Relaxed crystal structures

CaSe (P63/mmc), relaxed in r2SCAN:
{"group": "P6_3/mmc", "cell": {"a": 4.162, "c": 14.033}, "sites": [["Ca", "4f", "1/3", "2/3", 0.1226], ["Se", "2a", 0, 0, 0], ["Se", "2d", "1/3", "2/3", 0.75]]}

CaSe (R-3m), relaxed in r2SCAN:
{"group": "R-3m", "cell": {"a": 4.15, "c": 31.809}, "sites": [["Ca", "3b", 0, 0, 0.5], ["Ca", "6c", 0, 0, 0.3875], ["Se", "3a", 0, 0, 0], ["Se", "6c", 0, 0, 0.2229]]}

CaSe (P63/mmc), relaxed in r2SCAN:
{"group": "P6_3/mmc", "cell": {"a": 4.143, "c": 14.18}, "sites": [["Se", "4f", "1/3", "2/3", 0.1221], ["Ca", "2a", 0, 0, 0], ["Ca", "2d", "1/3", "2/3", 0.75]]}

CaSe (R-3m), relaxed in r2SCAN:
{"group": "R-3m", "cell": {"a": 4.142, "c": 53.311}, "sites": [["Ca", "3b", 0, 0, 0.5], ["Ca", "6c", 0, 0, 0.4329], ["Ca", "6c", 0, 0, 0.3657], ["Se", "3a", 0, 0, 0], ["Se", "6c", 0, 0, 0.1331], ["Se", "6c", 0, 0, 0.2673]]}
